Relaxed structures: Fm-3m TbTe(100) on P63/mmc Ti2GaN(0001)

5 cells of TbTe(100) on 12 of Ti2GaN(0001), with [001] along [11-20]; the film is strained by +1.2% and −2.6% in the plane and +0.4% along its normal. The learned potential PET-MAD placed the film on the substrate, for up to three pairs of terminations. DFT then relaxed up to 6 Å on each side of the interface, with the rest of the substrate held and the rest of the film rigid, and the same atoms of each slab alone.

The interface (24 Ga, 24 N, 20 Tb, 20 Te and 48 Ti atoms), relaxed in r2SCAN+rVV10:
136
Lattice="5.9861 0 0 -2.993 15.5523 0 0 0 38.4" pbc="T T F"
Ga -0.003 1.727 7.558
Ga 2.99 1.727 7.558
Ga 1.494 4.319 7.558
Ga 4.487 4.319 7.558
Ga -0.003 6.911 7.558
Ga 2.99 6.911 7.558
Ga -1.499 9.503 7.558
Ga 1.494 9.503 7.558
Ga -0.003 12.095 7.558
Ga 2.99 12.095 7.558
Ga -1.499 14.687 7.558
Ga 1.494 14.687 7.558
Ti 1.493 0.864 9.715
Ti 4.486 0.864 9.715
Ti -0.003 3.456 9.715
Ti 2.99 3.456 9.715
Ti 1.493 6.048 9.715
Ti 4.486 6.048 9.715
Ti -0.003 8.64 9.715
Ti 2.99 8.64 9.715
Ti -1.5 11.232 9.715
Ti 1.493 11.232 9.715
Ti -0.004 13.825 9.715
Ti 2.99 13.825 9.715
N 2.988 0.002 10.868
N 5.981 0.002 10.868
N 1.492 2.594 10.868
N 4.485 2.594 10.868
N -0.005 5.186 10.868
N 2.988 5.186 10.868
N 1.492 7.778 10.868
N 4.485 7.778 10.868
N -0.005 10.37 10.868
N 2.988 10.37 10.868
N -1.501 12.962 10.868
N 1.492 12.962 10.868
Ti -0.005 1.729 12.024
Ti 2.988 1.729 12.024
Ti 1.491 4.321 12.024
Ti 4.484 4.321 12.024
Ti -0.005 6.913 12.024
Ti 2.988 6.913 12.024
Ti -1.502 9.505 12.024
Ti 1.491 9.505 12.024
Ti -0.005 12.097 12.024
Ti 2.988 12.097 12.024
Ti -1.502 14.689 12.024
Ti 1.491 14.689 12.024
Ga 1.497 0.864 14.159
Ga 4.49 0.864 14.159
Ga 0 3.456 14.159
Ga 2.993 3.456 14.159
Ga 1.497 6.048 14.159
Ga 4.49 6.048 14.159
Ga 0 8.64 14.159
Ga 2.993 8.64 14.159
Ga -1.496 11.232 14.159
Ga 1.497 11.232 14.159
Ga 0 13.824 14.159
Ga 2.993 13.824 14.159
Ti -0.007 1.724 16.287
Ti 2.994 1.718 16.277
Ti 1.489 4.325 16.299
Ti 4.495 4.321 16.298
Ti 0 6.912 16.336
Ti 2.992 6.918 16.333
Ti -1.497 9.501 16.336
Ti 0.008 12.088 16.336
Ti 2.991 12.087 16.322
Ti -1.497 14.679 16.309
Ti 1.48 14.672 16.304
Ti 1.495 9.495 16.353
N 2.972 0.004 17.439
N 5.968 0.007 17.424
N 1.511 2.593 17.402
N 4.495 2.583 17.431
N -0.019 5.171 17.468
N 2.989 5.173 17.455
N -1.491 7.764 17.496
N 1.51 7.766 17.518
N -0.003 10.371 17.517
N 2.988 10.36 17.499
N -1.488 12.968 17.465
N 1.504 12.974 17.483
Ti 3.006 3.449 18.544
Ti 1.46 0.907 18.583
Ti 4.455 0.857 18.56
Ti 0.041 3.416 18.586
Ti 1.466 5.998 18.601
Ti 4.472 6.029 18.641
Ti 0.025 8.616 18.636
Ti 1.491 11.247 18.644
Ti -1.501 11.262 18.616
Ti 0.013 13.853 18.649
Ti 3.007 13.864 18.59
Ti 3.021 8.636 18.689
Te 4.758 3.712 20.943
Te 2.677 0.34 20.952
Te 2.575 6.779 20.965
Te -1.004 9.787 20.966
Te 2.03 12.864 20.99
Tb 5.653 0.504 21.414
Tb 1.782 3.576 21.401
Tb -0.421 6.78 21.499
Tb 2.006 9.8 21.546
Tb -0.949 12.815 21.515
Tb 2.2 0.488 23.966
Tb 5.247 3.563 23.95
Tb 2.197 6.711 24.002
Tb -0.799 9.801 24.014
Tb 2.211 12.887 24.022
Te 5.184 0.449 24.54
Te 2.26 3.595 24.538
Te -0.806 6.687 24.585
Te 2.206 9.798 24.612
Te -0.775 12.913 24.589
Te 2.216 0.465 27.251
Te 5.209 3.576 27.251
Te 2.216 6.686 27.251
Te -0.777 9.797 27.251
Te 2.216 12.907 27.251
Tb 5.209 0.464 27.802
Tb 2.216 3.575 27.802
Tb -0.777 6.685 27.802
Tb 2.216 9.795 27.802
Tb -0.777 12.906 27.802
Tb 2.212 0.469 30.209
Tb 5.205 3.579 30.209
Tb 2.212 6.689 30.209
Tb -0.781 9.8 30.209
Tb 2.212 12.91 30.209
Te 5.205 0.469 30.911
Te 2.212 3.579 30.911
Te -0.781 6.69 30.911
Te 2.212 9.8 30.911
Te -0.781 12.911 30.911

The strained slab of Fm-3m TbTe(100) alone (20 Tb and 20 Te atoms), relaxed in r2SCAN+rVV10:
40
Lattice="5.9861 0 0 -2.993 15.5523 0 0 0 23.04" pbc="T T F"
Te 2.192 0.459 6.442
Te 5.185 3.569 6.442
Te 2.192 6.68 6.442
Te -0.801 9.79 6.442
Te 2.192 12.9 6.442
Tb 5.185 0.459 7.179
Tb 2.192 3.569 7.179
Tb -0.801 6.68 7.179
Tb 2.192 9.79 7.179
Tb -0.801 12.9 7.179
Tb 2.193 0.459 9.554
Tb 5.186 3.569 9.554
Tb 2.193 6.679 9.554
Tb -0.8 9.79 9.554
Tb 2.193 12.9 9.554
Te 5.186 0.458 10.204
Te 2.193 3.569 10.204
Te -0.8 6.679 10.204
Te 2.193 9.79 10.204
Te -0.8 12.9 10.204
Te 2.192 0.458 12.879
Te 5.185 3.568 12.879
Te 2.192 6.679 12.879
Te -0.801 9.789 12.879
Te 2.192 12.9 12.879
Tb 5.185 0.456 13.431
Tb 2.192 3.567 13.431
Tb -0.801 6.677 13.431
Tb 2.192 9.788 13.431
Tb -0.801 12.898 13.431
Tb 2.188 0.461 15.838
Tb 5.181 3.571 15.838
Tb 2.188 6.682 15.838
Tb -0.805 9.792 15.838
Tb 2.188 12.903 15.838
Te 5.181 0.461 16.54
Te 2.188 3.572 16.54
Te -0.805 6.682 16.54
Te 2.188 9.793 16.54
Te -0.805 12.903 16.54

The interface (24 Ga, 24 N, 20 Tb, 20 Te and 48 Ti atoms), relaxed in r2SCAN+rVV10:
136
Lattice="5.9861 0 0 -2.993 15.5523 0 0 0 38.4" pbc="T T F"
Ti 0.001 1.725 7.057
Ti 2.994 1.725 7.057
Ti 1.497 4.317 7.057
Ti 4.49 4.317 7.057
Ti 0.001 6.909 7.057
Ti 2.994 6.909 7.057
Ti -1.496 9.501 7.057
Ti 1.497 9.501 7.057
Ti 0.001 12.093 7.057
Ti 2.994 12.093 7.057
Ti -1.496 14.685 7.057
Ti 1.497 14.685 7.057
N 0.001 0.001 8.199
N 2.994 0.001 8.199
N 1.497 2.593 8.199
N 4.49 2.593 8.199
N 0.001 5.186 8.199
N 2.994 5.186 8.199
N -1.496 7.778 8.199
N 1.497 7.778 8.199
N 0.001 10.37 8.199
N 2.994 10.37 8.199
N -1.496 12.962 8.199
N 1.497 12.962 8.199
Ti 1.498 0.864 9.344
Ti 4.491 0.864 9.344
Ti 0.002 3.456 9.344
Ti 2.995 3.456 9.344
Ti 1.498 6.048 9.344
Ti 4.491 6.048 9.344
Ti 0.002 8.64 9.344
Ti 2.995 8.64 9.344
Ti -1.495 11.232 9.344
Ti 1.498 11.232 9.344
Ti 0.002 13.824 9.344
Ti 2.995 13.824 9.344
Ga 0 1.728 11.479
Ga 2.993 1.728 11.479
Ga 1.497 4.32 11.479
Ga 4.489 4.32 11.479
Ga 0 6.912 11.479
Ga 2.993 6.912 11.479
Ga -1.496 9.504 11.479
Ga 1.497 9.504 11.479
Ga 0 12.096 11.479
Ga 2.993 12.096 11.479
Ga -1.496 14.688 11.479
Ga 1.497 14.688 11.479
Ti 1.502 6.032 13.619
Ti 4.493 6.03 13.62
Ti 0.007 8.64 13.583
Ti 3.002 8.639 13.581
Ti -1.496 11.255 13.601
Ti 1.495 11.258 13.597
Ti 0 13.841 13.649
Ti 2.99 13.843 13.645
Ti 1.492 0.871 13.675
Ti 4.487 0.868 13.673
Ti 0.004 3.446 13.662
Ti 2.995 3.449 13.662
N -1.475 7.77 14.727
N 1.521 7.771 14.722
N -0.008 10.372 14.73
N 2.99 10.382 14.719
N 5.968 0.005 14.839
N 1.51 2.599 14.839
N 4.508 2.599 14.835
N -0.01 5.178 14.788
N 2.981 5.184 14.793
N -1.489 12.958 14.789
N 1.501 12.969 14.792
N -0.016 15.549 14.833
Ti -1.516 9.499 15.842
Ti 1.485 9.497 15.822
Ti 0.037 6.926 15.874
Ti 3.033 6.927 15.887
Ti 0.027 12.068 15.931
Ti 3.01 12.08 15.918
Ti 0.028 1.737 16.013
Ti 3.025 1.735 15.984
Ti 4.466 4.343 15.965
Ti 1.467 4.351 15.974
Ti -1.532 14.668 15.97
Ti 1.464 14.672 15.999
Ga 2.878 8.637 18.028
Ga -0.128 8.683 17.957
Ga -1.356 11.028 18.023
Ga 4.797 6.167 18.126
Ga 1.725 10.983 18.116
Ga 1.967 0.622 18.221
Ga 2.608 3.343 18.222
Ga -0.44 3.438 18.232
Ga 1.749 6.155 18.181
Ga -0.458 13.497 18.199
Ga 4.947 0.704 18.264
Ga 2.497 13.537 18.284
Tb 0.736 2.059 20.549
Tb 3.676 5.01 20.526
Tb 0.801 8.058 20.561
Tb 3.556 11.686 20.587
Tb 0.771 14.68 20.584
Te 3.767 8.267 21.537
Te 0.611 11.408 21.55
Te 3.73 2.079 21.65
Te 0.693 5.09 21.624
Te -2.239 14.621 21.652
Tb 3.723 2.077 24.623
Tb 0.73 5.186 24.611
Tb 3.721 8.291 24.554
Tb 0.724 11.409 24.553
Tb -2.264 14.514 24.623
Te 0.731 8.299 24.833
Te 3.715 11.401 24.833
Te 0.731 14.515 24.85
Te 0.73 2.076 24.884
Te 3.721 5.189 24.855
Te 3.722 2.078 27.668
Te 0.729 5.189 27.668
Te 3.722 8.299 27.668
Te 0.729 11.41 27.668
Te -2.264 14.52 27.668
Tb 0.729 2.077 28.219
Tb 3.722 5.187 28.219
Tb 0.729 8.298 28.219
Tb 3.722 11.408 28.219
Tb 0.729 14.519 28.219
Tb 3.718 2.082 30.626
Tb 0.725 5.192 30.626
Tb 3.718 8.303 30.626
Tb 0.725 11.413 30.626
Tb -2.268 14.523 30.626
Te 0.725 2.082 31.328
Te 3.718 5.192 31.328
Te 0.725 8.303 31.328
Te 3.718 11.413 31.328
Te 0.725 14.524 31.328
